Relaxed structures from a DFT study of CH3C(CH2)(CH3)N adsorbed on Si-terminated Mo3Si(110)

They can include metastable forms and reference structures, such as a clean host or a free molecule. Learned potentials proposed many of the starting structures, and made any amorphous part.

A slab (C4H8Mo48NSi24), relaxed in rev-vdW-DF2 with the first 32 atoms held:
85
Lattice="11.9807 0 0 -3.9936 11.2955 0 0 0 25" pbc="T T F"
Si 5.99 0 6
Si 9.984 1.412 6
Si 1.997 2.824 6
Si 5.99 4.236 6
Si -1.997 5.648 6
Si 1.997 7.06 6
Si 5.99 8.472 6
Si -1.997 9.884 6
Mo 0.499 0.706 6.865
Mo 3.494 0.706 6.865
Mo -0.499 3.53 6.865
Mo 8.486 3.53 6.865
Mo 4.493 6.354 6.865
Mo 7.488 6.354 6.865
Mo 0.499 9.178 6.865
Mo 3.494 9.178 6.865
Mo 7.987 0.706 7.729
Mo 5.99 2.118 7.729
Mo 3.994 3.53 7.729
Mo 1.997 4.942 7.729
Mo 0 6.354 7.729
Mo -1.997 7.766 7.729
Mo 7.987 9.178 7.729
Mo 5.99 10.589 7.729
Mo 1.498 2.118 8.594
Mo 10.483 2.118 8.594
Mo 6.489 4.942 8.594
Mo 9.485 4.942 8.594
Mo 2.496 7.766 8.594
Mo 5.491 7.766 8.594
Mo -1.498 10.589 8.594
Mo 1.498 10.589 8.594
Si 0.015 0.014 9.441
Si 3.988 1.399 9.419
Si 7.985 2.822 9.438
Si -0.012 4.223 9.443
Si 3.996 5.667 9.438
Si 7.984 7.046 9.436
Si 0.004 8.484 9.435
Si 3.983 9.867 9.435
Mo 9.433 0.626 10.303
Mo 5.432 3.478 10.325
Mo 2.549 3.606 10.314
Mo 1.43 6.276 10.317
Mo -1.442 6.439 10.324
Mo -2.553 9.095 10.325
Mo 6.559 9.26 10.32
Mo 6.542 0.767 10.351
Mo 0.004 10.592 11.146
Mo 1.999 0.714 11.17
Mo -0.006 2.12 11.163
Mo 9.974 3.532 11.17
Mo 7.968 4.947 11.164
Mo 6.002 6.382 11.165
Mo 3.996 7.772 11.159
Mo 1.982 9.163 11.166
Mo 4.463 2.034 12.05
Mo 7.517 2.234 12.071
Mo 0.459 4.886 12.111
Mo 3.529 5.034 12.083
Mo 8.44 7.707 12.114
Mo -0.459 7.834 12.115
Mo 4.45 10.52 12.067
Mo 7.533 10.669 12.107
Si 9.909 1.355 12.684
Si 2.054 2.891 12.69
Si -1.958 5.713 12.691
Si 1.944 6.997 12.696
Si 6.038 8.56 12.691
Si -2.042 9.829 12.691
Si 5.89 4.238 12.783
Si 2.021 11.221 12.794
N 6.007 2.601 13.533
C 5.789 0.417 14.661
C 5.964 1.953 14.882
H 4.777 0.094 14.957
H 8.13 1.818 15.087
H 3.83 2.328 15.16
H 2.511 11.143 15.274
C 7.272 2.254 15.621
C 4.783 2.522 15.676
H 7.427 3.342 15.7
H 4.89 3.612 15.8
H 7.242 1.83 16.636
H 4.74 2.061 16.673

A slab (C4H8Mo48NSi24), relaxed in rev-vdW-DF2 with the first 32 atoms held:
85
Lattice="11.9807 0 0 -3.9936 11.2955 0 0 0 25" pbc="T T F"
Si 5.99 0 6
Si 9.984 1.412 6
Si 1.997 2.824 6
Si 5.99 4.236 6
Si -1.997 5.648 6
Si 1.997 7.06 6
Si 5.99 8.472 6
Si -1.997 9.884 6
Mo 0.499 0.706 6.865
Mo 3.494 0.706 6.865
Mo -0.499 3.53 6.865
Mo 8.486 3.53 6.865
Mo 4.493 6.354 6.865
Mo 7.488 6.354 6.865
Mo 0.499 9.178 6.865
Mo 3.494 9.178 6.865
Mo 7.987 0.706 7.729
Mo 5.99 2.118 7.729
Mo 3.994 3.53 7.729
Mo 1.997 4.942 7.729
Mo 0 6.354 7.729
Mo -1.997 7.766 7.729
Mo 7.987 9.178 7.729
Mo 5.99 10.589 7.729
Mo 1.498 2.118 8.594
Mo 10.483 2.118 8.594
Mo 6.489 4.942 8.594
Mo 9.485 4.942 8.594
Mo 2.496 7.766 8.594
Mo 5.491 7.766 8.594
Mo -1.498 10.589 8.594
Mo 1.498 10.589 8.594
Si 0.013 0.013 9.43
Si 3.988 1.408 9.423
Si -0.006 4.224 9.434
Si 3.998 5.657 9.436
Si 7.979 7.049 9.434
Si 3.965 9.869 9.446
Si 7.987 2.823 9.453
Si 0.025 8.484 9.457
Mo 9.43 0.617 10.309
Mo 6.534 0.756 10.349
Mo 5.433 3.455 10.31
Mo 2.552 3.616 10.309
Mo 1.434 6.278 10.35
Mo -1.443 6.431 10.306
Mo -2.543 9.088 10.316
Mo 6.557 9.266 10.31
Mo 4.019 7.776 11.113
Mo -0.021 10.607 11.107
Mo 1.993 0.725 11.153
Mo -0.011 2.107 11.156
Mo 9.982 3.527 11.164
Mo 7.999 4.942 11.169
Mo 6.004 6.35 11.157
Mo 1.984 9.159 11.265
Mo 4.457 2.055 12.056
Mo 7.517 2.159 12.089
Mo 0.444 4.845 12.089
Mo 3.572 4.987 12.121
Mo 8.466 7.71 12.107
Mo -0.477 7.908 12.128
Mo 4.458 10.533 12.089
Mo 7.532 10.653 12.1
Si 9.927 1.345 12.688
Si 2.054 2.885 12.677
Si 5.964 4.167 12.695
Si -1.927 5.73 12.699
Si 6.035 8.524 12.67
Si -2.05 9.865 12.685
Si 6.007 0.039 12.839
Si 2.011 6.84 12.756
N 1.353 8.405 13.226
H 3.698 9.249 14.428
C 1.317 10.583 14.481
H 0.244 10.837 14.498
C 1.525 9.063 14.574
H 3.153 7.71 15.138
C 2.941 8.791 15.091
H -0.521 8.593 15.165
H 1.784 11.075 15.35
C 0.505 8.433 15.534
H 0.675 7.349 15.627
H 3.065 9.214 16.098
H 0.588 8.886 16.533
